Relaxed surfaces of TaPd3 (Pmmn)

Miller indices refer to the conventional cell with roughly a = 5.5 Å, b = 13.6 Å, c = 4.9 Å. A slab's termination, or an adsorbate's site, needn't be the most stable one. Unless it was free, the lattice is the bulk crystal's, which may come from another functional.

A (010) slab (18 Pd and 6 Ta atoms), relaxed in r2SCAN:
24
Lattice="4.8598 0 0 0 5.5022 0 0 0 26.2835" pbc="T T F"
Pd 3.22 4.127 7.4
Pd 0.732 2.764 7.456
Pd 0.732 5.49 7.456
Ta 3.22 1.376 7.677
Ta 4.765 4.127 9.617
Pd 2.375 2.769 9.746
Pd 2.375 5.484 9.746
Pd 4.742 1.376 9.769
Ta 3.215 1.376 12.018
Pd 0.794 2.762 12.011
Pd 3.222 4.127 11.99
Pd 0.794 5.492 12.011
Pd 4.066 0.01 14.272
Pd 1.638 1.376 14.294
Pd 4.066 2.741 14.272
Ta 1.645 4.127 14.266
Pd 2.485 0.018 16.537
Pd 2.485 2.733 16.537
Pd 0.117 4.127 16.515
Ta 0.095 1.376 16.667
Ta 1.639 4.127 18.607
Pd 4.127 0.013 18.828
Pd 4.127 2.738 18.828
Pd 1.64 1.376 18.884

A (011) slab (54 Pd and 18 Ta atoms), relaxed in r2SCAN:
72
Lattice="5.5022 0 0 0 14.478 0 0 0 27.9025" pbc="T T F"
Pd 0.014 11.61 7.634
Pd 2.737 11.61 7.634
Pd 4.127 6.401 8.15
Pd 2.766 8.766 8.184
Pd 5.487 8.766 8.184
Pd 4.127 1.439 8.255
Pd 2.775 3.925 8.257
Pd 5.478 3.925 8.257
Ta 1.376 6.423 8.441
Ta 1.376 1.716 8.473
Pd 1.376 13.671 8.711
Ta 4.127 13.299 9.117
Pd 4.127 10.608 9.714
Ta 1.376 10.663 9.706
Ta 4.127 3.107 10.447
Pd 1.376 8.049 10.446
Ta 4.127 7.971 10.375
Pd 2.765 5.58 10.526
Pd 5.488 5.58 10.526
Pd 0.014 0.738 10.564
Pd 2.738 0.738 10.564
Pd 1.376 3.185 10.574
Pd 0.019 12.537 11.251
Pd 2.732 12.537 11.251
Pd 2.758 9.888 12.033
Pd 5.495 9.888 12.033
Pd 0.002 2.359 12.827
Pd 2.749 2.359 12.827
Ta 1.376 4.822 12.848
Pd 4.127 4.777 12.796
Pd 2.77 7.207 12.768
Pd 5.484 7.207 12.768
Ta 1.376 14.416 12.876
Pd 4.127 14.364 12.899
Ta 4.127 11.749 13.595
Pd 1.376 11.75 13.591
Pd 4.127 9.049 14.311
Ta 1.376 9.051 14.307
Pd 1.376 6.436 15.004
Ta 4.127 6.384 15.027
Pd 1.376 1.544 15.107
Ta 4.127 1.5 15.055
Pd 2.753 3.963 15.076
Pd 5.5 3.963 15.076
Pd 0.019 13.593 15.135
Pd 2.732 13.593 15.135
Pd 0.007 10.912 15.869
Pd 2.744 10.912 15.869
Pd 2.77 8.263 16.652
Pd 5.483 8.263 16.652
Pd 4.127 3.136 17.329
Pd 2.765 5.583 17.339
Pd 5.489 5.583 17.339
Pd 0.014 0.742 17.376
Pd 2.737 0.742 17.376
Ta 1.376 3.215 17.455
Ta 1.376 12.829 17.528
Pd 4.127 12.751 17.457
Ta 4.127 10.136 18.197
Pd 1.376 10.191 18.189
Ta 1.376 7.501 18.785
Pd 4.127 7.128 19.192
Ta 4.127 4.606 19.43
Ta 4.127 14.377 19.461
Pd 0.024 2.397 19.645
Pd 2.727 2.397 19.645
Pd 1.376 4.883 19.647
Pd 0.015 12.033 19.718
Pd 2.736 12.033 19.718
Pd 1.376 14.399 19.752
Pd 2.765 9.189 20.268
Pd 5.488 9.189 20.268

A (001) slab (54 Pd and 18 Ta atoms), relaxed in r2SCAN:
72
Lattice="5.5022 0 0 0 13.638 0 0 0 29.5889" pbc="T T F"
Pd 2.764 10.228 7.56
Pd 5.49 10.228 7.56
Pd 4.127 7.958 8.27
Pd 4.127 12.499 8.27
Ta 1.376 8.044 8.532
Ta 1.376 12.413 8.532
Pd 2.755 1.149 9.173
Pd 5.498 1.149 9.173
Pd 2.755 5.67 9.173
Pd 5.498 5.67 9.173
Ta 4.127 10.228 9.826
Pd 4.127 3.409 9.871
Pd 1.376 10.228 9.941
Ta 1.376 3.409 9.987
Pd 2.768 7.954 10.773
Pd 5.485 7.954 10.773
Pd 2.768 12.502 10.773
Pd 5.485 12.502 10.773
Ta 4.127 1.189 11.513
Ta 4.127 5.63 11.513
Pd 1.376 1.14 11.567
Pd 1.376 5.679 11.567
Pd 0.008 3.409 12.356
Pd 2.743 3.409 12.356
Pd 2.771 10.228 12.375
Pd 5.483 10.228 12.375
Ta 1.376 7.988 13.2
Pd 4.127 7.97 13.183
Ta 1.376 12.469 13.2
Pd 4.127 12.487 13.183
Pd 0.004 1.129 13.979
Pd 2.747 1.129 13.979
Pd 0.004 5.69 13.979
Pd 2.747 5.69 13.979
Pd 1.376 10.228 14.731
Ta 1.376 3.409 14.806
Ta 4.127 10.228 14.783
Pd 4.127 3.409 14.858
Pd 2.755 7.948 15.61
Pd 5.498 7.948 15.61
Pd 2.755 12.509 15.61
Pd 5.498 12.509 15.61
Pd 1.376 1.151 16.406
Ta 4.127 1.169 16.389
Pd 1.376 5.668 16.406
Ta 4.127 5.65 16.389
Pd 0.02 3.409 17.214
Pd 2.731 3.409 17.214
Pd 2.759 10.228 17.232
Pd 5.494 10.228 17.232
Pd 4.127 7.959 18.022
Pd 4.127 12.498 18.022
Ta 1.376 8.008 18.076
Ta 1.376 12.449 18.076
Pd 0.017 1.136 18.816
Pd 2.734 1.136 18.816
Pd 0.017 5.683 18.816
Pd 2.734 5.683 18.816
Pd 4.127 3.409 19.648
Ta 4.127 10.228 19.602
Pd 1.376 10.228 19.718
Ta 1.376 3.409 19.762
Pd 0.004 7.968 20.416
Pd 2.747 7.968 20.416
Pd 0.004 12.489 20.416
Pd 2.747 12.489 20.416
Ta 4.127 1.225 21.057
Ta 4.127 5.594 21.057
Pd 1.376 1.139 21.319
Pd 1.376 5.68 21.319
Pd 0.013 3.409 22.029
Pd 2.739 3.409 22.029

A (021) slab (54 Pd and 18 Ta atoms), relaxed in r2SCAN:
72
Lattice="5.5022 0 0 0 16.7471 0 0 0 26.7221" pbc="T T F"
Pd 1.376 0.19 7.394
Pd 4.127 2.717 7.479
Ta 4.127 0.095 7.728
Ta 1.376 2.75 7.704
Pd 2.766 5.033 8.118
Pd 5.487 5.033 8.118
Pd 4.127 7.435 8.687
Ta 1.376 7.387 8.959
Pd 2.77 9.696 9.349
Pd 5.483 9.696 9.349
Pd 0.018 15.321 9.357
Pd 2.733 15.321 9.357
Pd 0.018 1.377 9.507
Pd 2.733 1.377 9.507
Pd 2.753 12.521 9.499
Pd 5.501 12.521 9.499
Ta 4.127 3.707 10.042
Pd 1.376 3.722 10.122
Pd 2.764 6.023 10.748
Pd 5.489 6.023 10.748
Pd 1.376 8.402 11.34
Ta 4.127 8.372 11.268
Ta 1.376 11.11 11.33
Pd 4.127 11.074 11.322
Ta 4.127 13.881 11.349
Pd 1.376 13.952 11.344
Ta 1.376 16.63 11.463
Pd 4.127 16.616 11.45
Pd 0.002 2.282 12.068
Pd 2.749 2.282 12.068
Pd 4.127 4.623 12.709
Ta 1.376 4.642 12.765
Pd 2.766 6.964 13.346
Pd 5.487 6.964 13.346
Pd 0.009 12.478 13.34
Pd 2.742 12.478 13.34
Pd 2.76 9.735 13.382
Pd 5.493 9.735 13.382
Pd 0.015 15.248 13.376
Pd 2.736 15.248 13.376
Pd 1.376 0.842 14.013
Ta 4.127 0.823 13.957
Pd 2.753 3.183 14.654
Pd 5.5 3.183 14.654
Pd 1.376 5.596 15.272
Ta 4.127 5.582 15.26
Ta 1.376 8.331 15.373
Pd 4.127 8.26 15.378
Pd 1.376 11.139 15.4
Ta 4.127 11.102 15.392
Pd 4.127 13.81 15.382
Ta 1.376 13.84 15.454
Pd 0.013 16.189 15.974
Pd 2.738 16.189 15.974
Pd 4.127 1.743 16.601
Ta 1.376 1.758 16.68
Pd 2.769 4.088 17.216
Pd 5.484 4.088 17.216
Pd 0.001 9.691 17.223
Pd 2.75 9.691 17.223
Pd 2.769 6.891 17.365
Pd 5.484 6.891 17.365
Pd 0.019 12.516 17.373
Pd 2.732 12.516 17.373
Ta 4.127 14.825 17.763
Pd 1.376 14.777 18.036
Pd 0.015 0.432 18.605
Pd 2.736 0.432 18.605
Ta 4.127 2.715 19.018
Ta 1.376 5.371 18.994
Pd 1.376 2.748 19.243
Pd 4.127 5.275 19.328
